Relaxed point defects in Y8Rh3Pd21 (Fm-3m)

Each is one defect in a periodic cell, named by the atoms that it adds and removes. Nearby atoms may have rearranged, and its site needn't be the most stable one. Unless it was free, the lattice is the bulk crystal's, which may come from another functional.

One interstitial C atom (CPd84Rh12Y32, net moment 3.3 μB), relaxed in r2SCAN with the lattice free:
129
Lattice="8.1788 8.1788 0 16.3576 0 0 16.3576 16.3576 -16.3566" pbc="T T T"
Rh 16.359 16.357 -14.309
Pd 20.44 16.357 -14.316
Pd 24.538 16.357 -14.307
Pd 28.636 16.357 -14.316
Y 18.412 18.41 -14.309
Y 22.491 18.404 -14.322
Y 26.585 18.404 -14.322
Y 30.664 18.41 -14.309
Pd 20.449 20.446 -14.311
Pd 28.627 20.446 -14.311
Pd 32.717 20.438 -14.316
Pd 24.538 20.455 -14.316
Y 22.485 22.483 -14.309
Y 26.591 22.483 -14.309
Y 30.67 22.489 -14.322
Y 34.764 22.489 -14.322
Pd 22.494 12.275 -12.263
Pd 26.582 12.275 -12.263
Pd 16.359 14.312 -12.282
Pd 20.456 14.313 -12.263
Pd 24.538 14.319 -12.261
Pd 28.62 14.313 -12.263
Pd 18.404 16.357 -12.282
Pd 22.501 16.357 -12.261
Pd 26.575 16.357 -12.261
Pd 30.672 16.357 -12.282
Pd 20.456 18.401 -12.263
Pd 24.538 18.394 -12.261
Pd 28.62 18.401 -12.263
Pd 32.717 18.402 -12.282
Pd 22.494 20.439 -12.263
Pd 26.582 20.439 -12.263
Pd 12.27 12.267 -10.223
Pd 16.359 12.255 -10.219
Pd 20.449 12.267 -10.223
Pd 24.538 12.28 -10.219
Y 14.316 14.313 -10.233
Y 18.403 14.313 -10.233
Y 22.507 14.326 -10.215
Y 26.569 14.326 -10.215
Pd 16.359 16.357 -10.225
Pd 20.461 16.357 -10.219
Rh 24.538 16.357 -10.18
Pd 28.615 16.357 -10.219
Y 18.403 18.4 -10.233
Y 22.507 18.388 -10.215
Y 26.569 18.388 -10.215
Y 30.673 18.4 -10.233
Pd 12.282 10.218 -8.185
Rh 16.359 10.176 -8.185
Pd 20.436 10.218 -8.185
Pd 24.538 10.231 -8.185
Pd 14.319 12.255 -8.185
Pd 18.4 12.255 -8.185
Pd 22.498 12.28 -8.185
Pd 26.578 12.28 -8.185
Pd 16.359 14.303 -8.185
Pd 20.461 14.316 -8.185
Pd 28.615 14.316 -8.185
Rh 24.538 14.359 -8.185
Pd 18.413 16.357 -8.185
Rh 22.54 16.357 -8.185
Rh 26.536 16.357 -8.185
Pd 30.663 16.357 -8.185
Pd 12.283 8.178 -6.151
Rh 16.359 8.178 -6.19
Pd 20.436 8.178 -6.151
Y 14.328 10.209 -6.155
Y 18.39 10.209 -6.155
Pd 16.359 12.255 -6.151
Pd 24.538 12.28 -6.151
Y 22.507 14.326 -6.155
Y 26.569 14.326 -6.155
Pd 8.18 8.178 -6.145
Y 10.224 10.222 -6.137
Y 22.494 10.222 -6.137
Pd 12.27 12.267 -6.147
Pd 20.449 12.267 -6.147
Y 14.316 14.313 -6.137
Y 18.403 14.313 -6.137
Pd 8.18 6.133 -4.088
Pd 12.277 6.134 -4.107
Pd 16.359 6.141 -4.109
Pd 20.441 6.134 -4.107
Pd 10.226 8.178 -4.088
Pd 14.322 8.178 -4.109
Pd 18.396 8.178 -4.109
Pd 22.493 8.178 -4.088
Pd 12.277 10.222 -4.107
Pd 16.359 10.215 -4.109
Pd 20.441 10.222 -4.107
Pd 24.538 10.223 -4.088
Pd 14.315 12.26 -4.107
Pd 18.403 12.26 -4.107
Pd 22.494 12.275 -4.107
Pd 26.582 12.275 -4.107
Pd 4.091 4.089 -2.059
Pd 8.18 4.097 -2.054
Pd 12.27 4.089 -2.059
Pd 16.359 4.08 -2.054
Y 6.128 6.125 -2.061
Y 10.233 6.125 -2.061
Rh 8.18 8.178 -2.061
Pd 12.261 8.178 -2.054
Pd 16.359 8.178 -2.063
Pd 20.457 8.178 -2.054
Y 10.233 10.231 -2.061
Y 22.485 10.231 -2.061
Y 14.312 6.131 -2.048
Y 18.406 6.131 -2.048
Y 14.312 10.225 -2.048
Y 18.406 10.225 -2.048
Pd 4.082 2.043 -0.007
Pd 8.18 2.042 -0.007
Pd 12.279 2.043 -0.007
Rh 16.359 2.053 -0.007
Pd 6.137 4.098 -0.007
Pd 10.224 4.098 -0.007
Pd 14.316 4.079 -0.007
Pd 18.403 4.079 -0.007
Rh 8.18 6.124 -0.007
Pd 12.26 6.134 -0.007
Pd 16.359 6.135 -0.007
Pd 20.458 6.134 -0.007
C 8.18 8.178 -0.007
Rh 10.235 8.178 -0.007
Pd 14.316 8.178 -0.007
Pd 18.402 8.178 -0.007
Rh 22.484 8.178 -0.007
